Relaxed crystal structures

NaCr3S3 (P63/m), relaxed in r2SCAN+rVV10:
{"group": "P6_3/m", "cell": {"a": 8.21, "c": 4.321}, "sites": [["Na", "2c", "1/3", "2/3", 0.25], ["Cr", "6h", 0.0476, 0.2267, 0.25], ["S", "6h", 0.3678, 0.2908, 0.25]]}

Cs4Cr6S7 (Amm2), relaxed in r2SCAN+rVV10:
{"group": "Amm2", "cell": {"a": 4.383, "b": 14.545, "c": 14.119}, "sites": [["Cs", "4e", 0.5, 0.1329, 0.3475], ["Cs", "4d", 0, 0.1458, 0.6333], ["Cr", "2a", 0, 0, 0.8626], ["Cr", "4d", 0, 0.1023, 0.0441], ["Cr", "2b", 0.5, 0, 0.1042], ["Cr", "4e", 0.5, 0.1027, 0.9214], ["S", "2a", 0, 0, 0.1772], ["S", "4d", 0, 0.1641, 0.8863], ["S", "2b", 0.5, 0, 0.7868], ["S", "4e", 0.5, 0.1639, 0.0801], ["S", "2a", 0, 0, 0.462]]}

Rb4Cr6S7 (Amm2), relaxed in r2SCAN+rVV10:
{"group": "Amm2", "cell": {"a": 4.366, "b": 13.998, "c": 13.646}, "sites": [["Rb", "4e", 0.5, 0.1299, 0.3676], ["Rb", "4d", 0, 0.1442, 0.6463], ["Cr", "2a", 0, 0, 0.8721], ["Cr", "4d", 0, 0.1061, 0.0589], ["Cr", "2b", 0.5, 0, 0.1214], ["Cr", "4e", 0.5, 0.1064, 0.9329], ["S", "2a", 0, 0, 0.1966], ["S", "4d", 0, 0.1709, 0.8953], ["S", "2b", 0.5, 0, 0.7933], ["S", "4e", 0.5, 0.1707, 0.0976], ["S", "2a", 0, 0, 0.4754]]}

Cs4Cr6S7 (P-6m2), relaxed in r2SCAN+rVV10:
{"group": "P-6m2", "cell": {"a": 10.738, "c": 4.362}, "sites": [["Cs", "3k", 0.5389, 0.4611, 0.5], ["Cs", "1c", "1/3", "2/3", 0], ["Cr", "3j", 0.0923, 0.9077, 0], ["Cr", "3k", 0.9075, 0.0925, 0.5], ["S", "3j", 0.8533, 0.1467, 0], ["S", "3k", 0.1507, 0.8493, 0.5], ["S", "1e", "2/3", "1/3", 0]]}

Cs4Cr6S7 (Pm), relaxed in r2SCAN+rVV10:
{"group": "Pm", "cell": {"a": 10.479, "b": 4.382, "c": 9.754, "beta": 91.49}, "sites": [["Cs", "1b", 0.491, 0.5, 0.172], ["Cs", "1b", 0.2362, 0.5, 0.4504], ["Cs", "1a", 0.5092, 0, 0.7547], ["Cs", "1a", 0.7834, 0, 0.4397], ["Cr", "1a", 0.9732, 0, 0.1156], ["Cr", "1a", 0.8743, 0, 0.8294], ["Cr", "1a", 0.1551, 0, 0.8866], ["Cr", "1b", 0.0268, 0.5, 0.7708], ["Cr", "1b", 0.1266, 0.5, 0.0587], ["Cr", "1b", 0.8441, 0.5, 0.0005], ["S", "1a", 0.202, 0, 0.1286], ["S", "1a", 0.7527, 0, 0.0364], ["S", "1a", 0.0446, 0, 0.6689], ["S", "1b", 0.9559, 0.5, 0.2188], ["S", "1b", 0.7963, 0.5, 0.7565], ["S", "1b", 0.2474, 0.5, 0.8518], ["S", "1a", 0.4761, 0, 0.4268]]}
